Relaxed structures from a DFT study of Ni5P2 (P63cm)

They can include metastable forms and reference structures, such as a clean host or a free molecule. Learned potentials proposed many of the starting structures, and made any amorphous part.

A crystal (Ni5P2), relaxed in rev-vdW-DF2:
{"group": "P6_3cm", "cell": {"a": 6.562, "c": 12.21}, "sites": [["Ni", "2a", 0, 0, 0.0749], ["Ni", "4b", "1/3", "2/3", 0.4385], ["Ni", "6c", 0, 0.2347, 0.9026], ["Ni", "6c", 0, 0.3071, 0.6954], ["Ni", "6c", 0, 0.3836, 0.0872], ["Ni", "6c", 0, 0.3851, 0.3061], ["P", "2a", 0, 0, 0.2669], ["P", "4b", "1/3", "2/3", 0.2339], ["P", "6c", 0, 0.325, 0.5022]]}
